Relaxed structures from a DFT study of an adlayer of TiCp on Si-terminated TiSi(210) (axes b < c < a)

They can include metastable forms and reference structures, such as a clean host or a free molecule. Learned potentials proposed many of the starting structures, and made any amorphous part.

A slab (C10H10Si64Ti66, net moment 0.4 μB), relaxed in rev-vdW-DF2 with the first 72 atoms held:
150
Lattice="13.9654 0 0 -0.3216 13.9617 0 0 0 27.5" pbc="T T F"
Si 6.966 1.031 6
Si 13.211 1.752 6
Si 3.394 4.522 6
Si 9.639 5.242 6
Si -0.178 8.012 6
Si 6.067 8.733 6
Si 10.216 11.503 6
Si 2.496 12.223 6
Ti 4.547 0.161 6.142
Ti 8.825 2.804 6.142
Ti 0.975 3.652 6.142
Ti 5.253 6.295 6.142
Ti 11.369 7.142 6.142
Ti 1.682 9.785 6.142
Ti 7.797 10.633 6.142
Ti 12.075 13.275 6.142
Ti 1.365 0.478 6.636
Ti 5.644 3.121 6.636
Ti 11.759 3.969 6.636
Ti 2.072 6.612 6.636
Ti 8.187 7.459 6.636
Ti 12.466 10.102 6.636
Ti 4.616 10.95 6.636
Ti 8.894 13.593 6.636
Si 10.945 1.531 6.778
Si 3.225 2.251 6.778
Si 7.373 5.021 6.778
Si 13.618 5.742 6.778
Si 3.802 8.511 6.778
Si 10.047 9.232 6.778
Si 0.23 12.002 6.778
Si 6.475 12.723 6.778
Si 1.505 2.589 8.426
Si 7.75 3.309 8.426
Si 11.899 6.079 8.426
Si 4.179 6.8 8.426
Si 8.327 9.57 8.426
Si 0.607 10.29 8.426
Si 4.755 13.06 8.426
Si 11.001 13.781 8.426
Ti 6.936 0.871 8.568
Ti 13.052 1.719 8.568
Ti 3.365 4.362 8.568
Ti 9.48 5.209 8.568
Ti 13.758 7.852 8.568
Ti 5.908 8.7 8.568
Ti 10.186 11.343 8.568
Ti 2.336 12.19 8.568
Ti 3.755 1.188 9.062
Ti 9.87 2.036 9.062
Ti 0.183 4.679 9.062
Ti 6.298 5.526 9.062
Ti 10.577 8.169 9.062
Ti 2.727 9.017 9.062
Ti 7.005 11.66 9.062
Ti 13.12 12.507 9.062
Si 1.336 0.318 9.204
Si 5.484 3.088 9.204
Si 11.73 3.809 9.204
Si 1.913 6.579 9.204
Si 8.158 7.299 9.204
Si 12.306 10.069 9.204
Si 4.586 10.79 9.204
Si 8.735 13.559 9.204
Si 13.582 0.656 10.852
Si 5.862 1.377 10.852
Si 10.01 4.146 10.852
Si 2.29 4.867 10.852
Si 6.438 7.637 10.852
Si 12.683 8.357 10.852
Si 2.866 11.127 10.852
Si 9.112 11.848 10.852
Ti 1.475 2.417 11.03
Ti 7.579 3.275 11.042
Ti 11.87 5.908 11.046
Ti 4.019 6.753 10.988
Ti 8.299 9.398 11.05
Ti 0.431 10.276 11.009
Ti 4.726 12.89 11.044
Ti 10.833 13.743 11.055
Ti 7.975 0.099 11.508
Ti 12.247 2.736 11.511
Ti 4.416 3.592 11.52
Ti 8.696 6.236 11.507
Ti 0.835 7.056 11.534
Ti 5.129 9.735 11.521
Ti 11.233 10.576 11.507
Ti 1.54 13.221 11.5
Si 3.625 1.124 11.629
Si 9.79 1.909 11.632
Si 0.042 4.602 11.624
Si 6.26 5.394 11.612
Si 10.457 8.096 11.631
Si 2.693 8.871 11.561
Si 6.882 11.587 11.637
Si 13.059 12.375 11.683
Si 1.004 9.122 13.226
Ti 2.123 4.832 13.314
Si 4.582 5.679 13.332
Ti 13.543 0.542 13.362
Ti 5.7 1.409 13.374
Ti 9.987 4.017 13.357
Ti 6.391 7.519 13.374
Ti 12.561 8.316 13.391
Ti 2.8 10.982 13.364
Ti 8.986 11.831 13.362
Si 8.169 2.207 13.54
Si 0.352 2.983 13.497
Si 10.775 6.473 13.535
Si 3.616 13.478 13.518
Si 7.18 9.984 13.552
Si 11.446 12.658 13.563
Ti 3.285 7.824 13.709
Ti 10.419 0.826 13.777
Ti 2.511 1.731 13.768
Ti 6.822 4.323 13.784
Ti 12.967 5.226 13.799
Ti 9.341 8.697 13.765
Ti 5.766 12.19 13.778
Ti -0.22 11.216 13.882
Si 1.338 13.237 14.141
Si 12.061 2.733 14.193
Si 8.485 6.213 14.185
Si 4.877 9.723 14.24
Si 11.194 10.376 14.172
Si 7.622 13.884 14.178
Si 4.332 3.488 14.254
Si 0.928 6.91 14.379
Ti 3.351 5.809 15.611
Ti 1.649 9.282 15.574
H 13.44 11.55 16.037
C 0.169 10.811 16.487
H 12.798 9.039 16.817
H 2.022 12.034 16.827
C 13.74 9.544 17.022
C 1.462 11.123 17.02
H 5.295 4.004 17.2
H 5.722 6.667 17.336
C 4.541 4.764 17.384
C 4.766 6.164 17.468
H 2.657 3.563 17.553
C 3.153 4.53 17.583
C 2.524 5.783 17.812
C 3.524 6.796 17.75
C 0.835 9.055 17.814
C 1.876 10.031 17.817
H 3.381 7.858 17.907
H 1.46 5.931 17.983
H 0.851 8.101 18.335
H 2.824 9.959 18.346

A slab (C15H15Si64Ti67, net moment 1.6 μB), relaxed in rev-vdW-DF2 with the first 72 atoms held:
161
Lattice="13.9654 0 0 -0.3216 13.9617 0 0 0 27.5" pbc="T T F"
Si 6.966 1.031 6
Si 13.211 1.752 6
Si 3.394 4.522 6
Si 9.639 5.242 6
Si -0.178 8.012 6
Si 6.067 8.733 6
Si 10.216 11.503 6
Si 2.496 12.223 6
Ti 4.547 0.161 6.142
Ti 8.825 2.804 6.142
Ti 0.975 3.652 6.142
Ti 5.253 6.295 6.142
Ti 11.369 7.142 6.142
Ti 1.682 9.785 6.142
Ti 7.797 10.633 6.142
Ti 12.075 13.275 6.142
Ti 1.365 0.478 6.636
Ti 5.644 3.121 6.636
Ti 11.759 3.969 6.636
Ti 2.072 6.612 6.636
Ti 8.187 7.459 6.636
Ti 12.466 10.102 6.636
Ti 4.616 10.95 6.636
Ti 8.894 13.593 6.636
Si 10.945 1.531 6.778
Si 3.225 2.251 6.778
Si 7.373 5.021 6.778
Si 13.618 5.742 6.778
Si 3.802 8.511 6.778
Si 10.047 9.232 6.778
Si 0.23 12.002 6.778
Si 6.475 12.723 6.778
Si 1.505 2.589 8.426
Si 7.75 3.309 8.426
Si 11.899 6.079 8.426
Si 4.179 6.8 8.426
Si 8.327 9.57 8.426
Si 0.607 10.29 8.426
Si 4.755 13.06 8.426
Si 11.001 13.781 8.426
Ti 6.936 0.871 8.568
Ti 13.052 1.719 8.568
Ti 3.365 4.362 8.568
Ti 9.48 5.209 8.568
Ti 13.758 7.852 8.568
Ti 5.908 8.7 8.568
Ti 10.186 11.343 8.568
Ti 2.336 12.19 8.568
Ti 3.755 1.188 9.062
Ti 9.87 2.036 9.062
Ti 0.183 4.679 9.062
Ti 6.298 5.526 9.062
Ti 10.577 8.169 9.062
Ti 2.727 9.017 9.062
Ti 7.005 11.66 9.062
Ti 13.12 12.507 9.062
Si 1.336 0.318 9.204
Si 5.484 3.088 9.204
Si 11.73 3.809 9.204
Si 1.913 6.579 9.204
Si 8.158 7.299 9.204
Si 12.306 10.069 9.204
Si 4.586 10.79 9.204
Si 8.735 13.559 9.204
Si 13.582 0.656 10.852
Si 5.862 1.377 10.852
Si 10.01 4.146 10.852
Si 2.29 4.867 10.852
Si 6.438 7.637 10.852
Si 12.683 8.357 10.852
Si 2.866 11.127 10.852
Si 9.112 11.848 10.852
Ti 1.498 2.411 10.988
Ti 7.573 3.3 10.996
Ti 11.847 5.917 11.03
Ti 8.299 9.401 11.04
Ti 10.842 13.731 11.029
Ti 4.01 6.748 11.058
Ti 0.443 10.247 11.057
Ti 4.72 12.902 11.057
Ti 7.977 0.082 11.514
Ti 12.242 2.744 11.511
Ti 8.69 6.249 11.503
Ti 0.842 7.087 11.546
Ti 5.115 9.723 11.508
Ti 11.232 10.578 11.508
Ti 1.552 13.222 11.505
Si 9.834 1.885 11.565
Ti 4.42 3.605 11.554
Si 0.029 4.64 11.55
Si 10.455 8.103 11.63
Si 6.875 11.589 11.632
Si 13.057 12.378 11.628
Si 3.621 1.141 11.69
Si 6.26 5.396 11.664
Si 2.665 8.878 11.67
Si 8.129 2.162 13.188
Si 0.324 2.937 13.177
Ti 2.135 4.781 13.308
Ti 6.416 7.538 13.343
Ti 13.559 0.521 13.382
Ti 5.728 1.38 13.403
Ti 9.952 3.982 13.375
Ti 12.568 8.332 13.374
Ti 2.838 11.02 13.36
Ti 8.972 11.851 13.365
Si 4.623 5.679 13.495
Si 10.762 6.483 13.518
Si 7.204 9.995 13.538
Si 11.428 12.67 13.526
Si 1.056 9.138 13.579
Si 3.63 13.495 13.556
Ti 12.906 5.154 13.719
Ti 10.404 0.855 13.756
Ti 9.35 8.707 13.766
Ti 13.679 11.273 13.762
Ti 5.798 12.214 13.783
Ti 2.445 1.796 13.914
Ti 6.931 4.263 13.866
Ti 3.283 7.773 13.878
Si 8.491 6.259 14.157
Si 4.929 9.744 14.151
Si 11.211 10.387 14.181
Si 1.354 13.165 14.158
Si 12.086 2.74 14.346
Si 4.404 3.459 14.292
Si 0.815 6.788 14.283
Si 7.66 13.958 14.298
Ti 8.686 2.365 15.542
Ti 0.551 3.519 15.528
Ti 2.993 5.344 15.812
H 3.342 8.529 15.941
H 2.772 1.407 16.024
H 6.674 4.655 16.147
H 5.61 7.062 16.211
C 1.937 2.044 16.397
H 0.226 0.597 16.549
C 3.432 7.552 16.457
C 7.306 3.873 16.601
C 4.662 6.864 16.706
C 0.667 1.547 16.841
H 5.891 2.142 16.798
C 6.854 2.587 17.039
C 2.146 3.343 17.038
H 9.233 4.962 16.983
C 8.623 4.073 17.128
H 3.18 3.711 17.217
C 2.455 7.042 17.378
H 1.428 7.387 17.462
C 0.076 2.518 17.677
C 4.428 5.889 17.695
C 7.901 1.979 17.766
C 8.992 2.895 17.826
C 0.97 3.6 17.835
H 13.036 2.463 18.091
H 5.161 5.19 18.092
C 3.072 6.029 18.131
H 7.887 0.974 18.181
H 9.948 2.714 18.312
H 0.764 4.497 18.414
H 2.609 5.437 18.915

A slab (C15H15Si64Ti67, net moment 1.2 μB), relaxed in rev-vdW-DF2 with the first 72 atoms held:
161
Lattice="13.9654 0 0 -0.3216 13.9617 0 0 0 27.5" pbc="T T F"
Si 6.966 1.031 6
Si 13.211 1.752 6
Si 3.394 4.522 6
Si 9.639 5.242 6
Si -0.178 8.012 6
Si 6.067 8.733 6
Si 10.216 11.503 6
Si 2.496 12.223 6
Ti 4.547 0.161 6.142
Ti 8.825 2.804 6.142
Ti 0.975 3.652 6.142
Ti 5.253 6.295 6.142
Ti 11.369 7.142 6.142
Ti 1.682 9.785 6.142
Ti 7.797 10.633 6.142
Ti 12.075 13.275 6.142
Ti 1.365 0.478 6.636
Ti 5.644 3.121 6.636
Ti 11.759 3.969 6.636
Ti 2.072 6.612 6.636
Ti 8.187 7.459 6.636
Ti 12.466 10.102 6.636
Ti 4.616 10.95 6.636
Ti 8.894 13.593 6.636
Si 10.945 1.531 6.778
Si 3.225 2.251 6.778
Si 7.373 5.021 6.778
Si 13.618 5.742 6.778
Si 3.802 8.511 6.778
Si 10.047 9.232 6.778
Si 0.23 12.002 6.778
Si 6.475 12.723 6.778
Si 1.505 2.589 8.426
Si 7.75 3.309 8.426
Si 11.899 6.079 8.426
Si 4.179 6.8 8.426
Si 8.327 9.57 8.426
Si 0.607 10.29 8.426
Si 4.755 13.06 8.426
Si 11.001 13.781 8.426
Ti 6.936 0.871 8.568
Ti 13.052 1.719 8.568
Ti 3.365 4.362 8.568
Ti 9.48 5.209 8.568
Ti 13.758 7.852 8.568
Ti 5.908 8.7 8.568
Ti 10.186 11.343 8.568
Ti 2.336 12.19 8.568
Ti 3.755 1.188 9.062
Ti 9.87 2.036 9.062
Ti 0.183 4.679 9.062
Ti 6.298 5.526 9.062
Ti 10.577 8.169 9.062
Ti 2.727 9.017 9.062
Ti 7.005 11.66 9.062
Ti 13.12 12.507 9.062
Si 1.336 0.318 9.204
Si 5.484 3.088 9.204
Si 11.73 3.809 9.204
Si 1.913 6.579 9.204
Si 8.158 7.299 9.204
Si 12.306 10.069 9.204
Si 4.586 10.79 9.204
Si 8.735 13.559 9.204
Si 13.582 0.656 10.852
Si 5.862 1.377 10.852
Si 10.01 4.146 10.852
Si 2.29 4.867 10.852
Si 6.438 7.637 10.852
Si 12.683 8.357 10.852
Si 2.866 11.127 10.852
Si 9.112 11.848 10.852
Ti 1.504 2.409 10.99
Ti 7.583 3.271 11.046
Ti 11.843 5.924 11.043
Ti 4.004 6.757 11.047
Ti 8.328 9.392 10.987
Ti 4.698 12.909 11.039
Ti 10.829 13.752 11.049
Ti 0.446 10.245 11.053
Ti 7.979 0.115 11.523
Ti 12.229 2.741 11.508
Ti 4.417 3.595 11.542
Si 0.031 4.634 11.547
Ti 8.697 6.246 11.509
Ti 0.836 7.083 11.547
Ti 5.096 9.727 11.511
Ti 11.237 10.575 11.499
Ti 1.552 13.22 11.505
Si 9.795 1.908 11.644
Si 6.253 5.393 11.606
Si 6.855 11.632 11.559
Si 13.058 12.374 11.617
Si 3.627 1.134 11.697
Si 10.453 8.113 11.69
Si 2.665 8.872 11.677
Si 0.329 2.923 13.181
Si 7.173 9.923 13.17
Ti 2.127 4.766 13.316
Ti 13.57 0.498 13.374
Ti 5.763 1.368 13.382
Ti 10.012 4.022 13.366
Si 4.601 5.668 13.434
Ti 6.429 7.497 13.362
Ti 12.6 8.314 13.378
Ti 2.865 11.002 13.368
Ti 8.957 11.774 13.37
Si 11.43 12.652 13.514
Si 8.202 2.186 13.556
Si 10.77 6.509 13.569
Si 1.07 9.132 13.583
Si 3.643 13.488 13.563
Ti 12.904 5.167 13.703
Ti 13.691 11.273 13.75
Ti 5.805 12.152 13.748
Ti 10.444 0.832 13.791
Ti 6.868 4.316 13.758
Ti 2.451 1.79 13.912
Ti 3.297 7.773 13.89
Ti 9.286 8.759 13.888
Si 11.265 10.367 14.136
Si 8.506 6.193 14.188
Si 1.373 13.158 14.163
Si 7.651 13.835 14.232
Si 12.143 2.741 14.287
Si 4.443 3.435 14.275
Si 0.827 6.775 14.284
Si 5.012 9.736 14.269
Ti 0.616 3.589 15.519
Ti 7.364 10.42 15.54
Ti 3.165 5.352 15.767
H 2.783 1.406 16.014
H 3.223 8.536 15.958
H 5.607 7.267 16.093
H 9.852 8.612 16.15
C 1.972 2.074 16.388
C 3.42 7.563 16.452
H 0.217 0.686 16.567
C 4.712 6.975 16.632
C 9.022 9.196 16.587
C 0.691 1.623 16.849
H 7.472 7.628 16.929
H 9.941 11.227 16.864
C 2.229 3.368 17.014
C 7.803 8.65 17.09
C 9.117 10.546 17.06
H 3.276 3.711 17.165
C 2.534 6.948 17.404
H 1.484 7.198 17.539
C 4.609 5.96 17.605
C 0.14 2.621 17.681
C 1.073 3.674 17.819
C 7.117 9.664 17.795
C 7.933 10.835 17.785
H 5.415 5.313 17.944
H 13.104 2.605 18.105
C 3.273 5.984 18.112
H 7.678 11.791 18.237
H 6.134 9.57 18.252
H 0.905 4.582 18.391
H 2.897 5.339 18.902

A slab (C15H15Si64Ti67, net moment 1.1 μB), relaxed in rev-vdW-DF2 with the first 72 atoms held:
161
Lattice="13.9654 0 0 -0.3216 13.9617 0 0 0 27.5" pbc="T T F"
Si 6.966 1.031 6
Si 13.211 1.752 6
Si 3.394 4.522 6
Si 9.639 5.242 6
Si -0.178 8.012 6
Si 6.067 8.733 6
Si 10.216 11.503 6
Si 2.496 12.223 6
Ti 4.547 0.161 6.142
Ti 8.825 2.804 6.142
Ti 0.975 3.652 6.142
Ti 5.253 6.295 6.142
Ti 11.369 7.142 6.142
Ti 1.682 9.785 6.142
Ti 7.797 10.633 6.142
Ti 12.075 13.275 6.142
Ti 1.365 0.478 6.636
Ti 5.644 3.121 6.636
Ti 11.759 3.969 6.636
Ti 2.072 6.612 6.636
Ti 8.187 7.459 6.636
Ti 12.466 10.102 6.636
Ti 4.616 10.95 6.636
Ti 8.894 13.593 6.636
Si 10.945 1.531 6.778
Si 3.225 2.251 6.778
Si 7.373 5.021 6.778
Si 13.618 5.742 6.778
Si 3.802 8.511 6.778
Si 10.047 9.232 6.778
Si 0.23 12.002 6.778
Si 6.475 12.723 6.778
Si 1.505 2.589 8.426
Si 7.75 3.309 8.426
Si 11.899 6.079 8.426
Si 4.179 6.8 8.426
Si 8.327 9.57 8.426
Si 0.607 10.29 8.426
Si 4.755 13.06 8.426
Si 11.001 13.781 8.426
Ti 6.936 0.871 8.568
Ti 13.052 1.719 8.568
Ti 3.365 4.362 8.568
Ti 9.48 5.209 8.568
Ti 13.758 7.852 8.568
Ti 5.908 8.7 8.568
Ti 10.186 11.343 8.568
Ti 2.336 12.19 8.568
Ti 3.755 1.188 9.062
Ti 9.87 2.036 9.062
Ti 0.183 4.679 9.062
Ti 6.298 5.526 9.062
Ti 10.577 8.169 9.062
Ti 2.727 9.017 9.062
Ti 7.005 11.66 9.062
Ti 13.12 12.507 9.062
Si 1.336 0.318 9.204
Si 5.484 3.088 9.204
Si 11.73 3.809 9.204
Si 1.913 6.579 9.204
Si 8.158 7.299 9.204
Si 12.306 10.069 9.204
Si 4.586 10.79 9.204
Si 8.735 13.559 9.204
Si 13.582 0.656 10.852
Si 5.862 1.377 10.852
Si 10.01 4.146 10.852
Si 2.29 4.867 10.852
Si 6.438 7.637 10.852
Si 12.683 8.357 10.852
Si 2.866 11.127 10.852
Si 9.112 11.848 10.852
Ti 1.504 2.409 10.989
Ti 7.583 3.271 11.046
Ti 11.844 5.924 11.043
Ti 4.004 6.757 11.047
Ti 8.328 9.392 10.987
Ti 4.698 12.909 11.039
Ti 10.829 13.752 11.049
Ti 0.446 10.245 11.052
Ti 7.979 0.115 11.523
Ti 12.229 2.741 11.508
Ti 4.417 3.595 11.542
Si 0.031 4.633 11.547
Ti 8.697 6.245 11.508
Ti 0.836 7.083 11.546
Ti 5.096 9.727 11.511
Ti 11.237 10.574 11.499
Ti 1.552 13.219 11.504
Si 9.795 1.908 11.644
Si 6.253 5.393 11.606
Si 6.855 11.632 11.559
Si 13.058 12.374 11.617
Si 3.627 1.134 11.697
Si 10.453 8.112 11.69
Si 2.665 8.872 11.677
Si 0.329 2.921 13.18
Si 7.173 9.922 13.169
Ti 2.125 4.765 13.317
Ti 13.57 0.497 13.375
Ti 5.763 1.369 13.382
Ti 10.013 4.022 13.366
Si 4.6 5.669 13.435
Ti 6.43 7.497 13.363
Ti 12.6 8.314 13.378
Ti 2.866 11.001 13.368
Ti 8.956 11.774 13.37
Si 11.429 12.651 13.514
Si 8.201 2.186 13.556
Si 10.771 6.508 13.569
Si 1.07 9.133 13.582
Si 3.645 13.487 13.563
Ti 12.905 5.166 13.704
Ti 13.691 11.273 13.749
Ti 5.807 12.15 13.75
Ti 10.443 0.831 13.791
Ti 6.867 4.316 13.758
Ti 2.451 1.789 13.911
Ti 3.296 7.773 13.889
Ti 9.286 8.758 13.887
Si 11.264 10.367 14.137
Si 8.507 6.19 14.186
Si 1.374 13.156 14.162
Si 7.651 13.837 14.231
Si 12.143 2.74 14.287
Si 4.441 3.436 14.275
Si 0.825 6.776 14.281
Si 5.012 9.735 14.269
Ti 0.617 3.583 15.519
Ti 7.363 10.402 15.541
Ti 3.162 5.359 15.766
H 2.793 1.408 16.012
H 3.205 8.543 15.955
H 5.593 7.286 16.106
H 9.863 8.602 16.138
C 1.979 2.072 16.387
C 3.403 7.572 16.452
H 0.231 0.676 16.565
C 4.697 6.989 16.639
C 9.027 9.176 16.578
C 0.7 1.615 16.848
H 7.487 7.594 16.899
H 9.931 11.21 16.88
C 2.231 3.367 17.014
C 7.81 8.617 17.073
C 9.111 10.522 17.066
H 3.275 3.716 17.165
C 2.515 6.953 17.399
H 1.463 7.198 17.528
C 4.592 5.974 17.612
C 0.144 2.611 17.679
C 1.073 3.668 17.818
C 7.116 9.618 17.787
C 7.924 10.794 17.792
H 5.399 5.33 17.955
H 13.107 2.59 18.103
C 3.253 5.993 18.111
H 6.133 9.512 18.242
H 7.662 11.743 18.256
H 0.899 4.575 18.391
H 2.876 5.346 18.899

A slab (C15H15Si64Ti67, net moment 1.1 μB), relaxed in rev-vdW-DF2 with the first 72 atoms held:
161
Lattice="13.9654 0 0 -0.3216 13.9617 0 0 0 27.5" pbc="T T F"
Si 6.966 1.031 6
Si 13.211 1.752 6
Si 3.394 4.522 6
Si 9.639 5.242 6
Si -0.178 8.012 6
Si 6.067 8.733 6
Si 10.216 11.503 6
Si 2.496 12.223 6
Ti 4.547 0.161 6.142
Ti 8.825 2.804 6.142
Ti 0.975 3.652 6.142
Ti 5.253 6.295 6.142
Ti 11.369 7.142 6.142
Ti 1.682 9.785 6.142
Ti 7.797 10.633 6.142
Ti 12.075 13.275 6.142
Ti 1.365 0.478 6.636
Ti 5.644 3.121 6.636
Ti 11.759 3.969 6.636
Ti 2.072 6.612 6.636
Ti 8.187 7.459 6.636
Ti 12.466 10.102 6.636
Ti 4.616 10.95 6.636
Ti 8.894 13.593 6.636
Si 10.945 1.531 6.778
Si 3.225 2.251 6.778
Si 7.373 5.021 6.778
Si 13.618 5.742 6.778
Si 3.802 8.511 6.778
Si 10.047 9.232 6.778
Si 0.23 12.002 6.778
Si 6.475 12.723 6.778
Si 1.505 2.589 8.426
Si 7.75 3.309 8.426
Si 11.899 6.079 8.426
Si 4.179 6.8 8.426
Si 8.327 9.57 8.426
Si 0.607 10.29 8.426
Si 4.755 13.06 8.426
Si 11.001 13.781 8.426
Ti 6.936 0.871 8.568
Ti 13.052 1.719 8.568
Ti 3.365 4.362 8.568
Ti 9.48 5.209 8.568
Ti 13.758 7.852 8.568
Ti 5.908 8.7 8.568
Ti 10.186 11.343 8.568
Ti 2.336 12.19 8.568
Ti 3.755 1.188 9.062
Ti 9.87 2.036 9.062
Ti 0.183 4.679 9.062
Ti 6.298 5.526 9.062
Ti 10.577 8.169 9.062
Ti 2.727 9.017 9.062
Ti 7.005 11.66 9.062
Ti 13.12 12.507 9.062
Si 1.336 0.318 9.204
Si 5.484 3.088 9.204
Si 11.73 3.809 9.204
Si 1.913 6.579 9.204
Si 8.158 7.299 9.204
Si 12.306 10.069 9.204
Si 4.586 10.79 9.204
Si 8.735 13.559 9.204
Si 13.582 0.656 10.852
Si 5.862 1.377 10.852
Si 10.01 4.146 10.852
Si 2.29 4.867 10.852
Si 6.438 7.637 10.852
Si 12.683 8.357 10.852
Si 2.866 11.127 10.852
Si 9.112 11.848 10.852
Ti 1.504 2.409 10.989
Ti 7.583 3.271 11.046
Ti 11.844 5.924 11.043
Ti 4.004 6.756 11.047
Ti 8.329 9.392 10.987
Ti 4.698 12.909 11.039
Ti 10.829 13.752 11.049
Ti 0.446 10.245 11.052
Ti 7.979 0.115 11.523
Ti 12.229 2.741 11.508
Ti 4.417 3.595 11.542
Si 0.031 4.633 11.547
Ti 8.697 6.245 11.508
Ti 0.836 7.083 11.546
Ti 5.096 9.727 11.511
Ti 11.237 10.574 11.499
Ti 1.552 13.219 11.504
Si 9.795 1.908 11.644
Si 6.253 5.393 11.606
Si 6.855 11.632 11.559
Si 13.058 12.374 11.617
Si 3.627 1.134 11.697
Si 10.453 8.112 11.69
Si 2.665 8.872 11.677
Si 0.329 2.921 13.18
Si 7.173 9.922 13.169
Ti 2.125 4.765 13.316
Ti 13.57 0.497 13.375
Ti 5.763 1.369 13.382
Ti 10.013 4.021 13.366
Si 4.6 5.669 13.436
Ti 6.43 7.497 13.363
Ti 12.6 8.314 13.378
Ti 2.866 11.001 13.368
Ti 8.956 11.774 13.37
Si 11.429 12.651 13.513
Si 8.201 2.186 13.556
Si 10.771 6.507 13.569
Si 1.07 9.133 13.582
Si 3.645 13.487 13.563
Ti 12.906 5.166 13.704
Ti 13.691 11.273 13.749
Ti 10.443 0.831 13.791
Ti 6.867 4.316 13.758
Ti 5.807 12.15 13.75
Ti 2.451 1.789 13.911
Ti 3.296 7.773 13.889
Ti 9.286 8.758 13.887
Si 11.264 10.366 14.137
Si 8.507 6.19 14.186
Si 1.374 13.156 14.162
Si 7.651 13.837 14.231
Si 12.143 2.74 14.287
Si 4.441 3.436 14.276
Si 0.826 6.777 14.281
Si 5.012 9.734 14.269
Ti 0.616 3.579 15.519
Ti 7.362 10.4 15.541
Ti 3.156 5.357 15.768
H 2.794 1.408 16.012
H 3.214 8.541 15.952
H 5.595 7.271 16.108
H 9.861 8.599 16.138
C 1.978 2.07 16.387
C 3.406 7.569 16.45
H 0.233 0.671 16.562
C 4.697 6.981 16.641
C 9.025 9.174 16.578
C 0.7 1.611 16.846
H 7.485 7.593 16.9
H 9.931 11.208 16.881
C 2.228 3.365 17.015
C 7.807 8.615 17.073
C 9.11 10.52 17.067
H 3.271 3.715 17.169
C 2.513 6.957 17.397
H 1.462 7.208 17.523
C 4.585 5.968 17.616
C 0.142 2.604 17.678
C 1.068 3.663 17.819
C 7.114 9.617 17.787
C 7.923 10.793 17.792
H 5.388 5.321 17.962
H 13.105 2.581 18.102
C 3.245 5.994 18.112
H 6.13 9.511 18.24
H 7.661 11.742 18.255
H 0.892 4.569 18.393
H 2.862 5.351 18.9
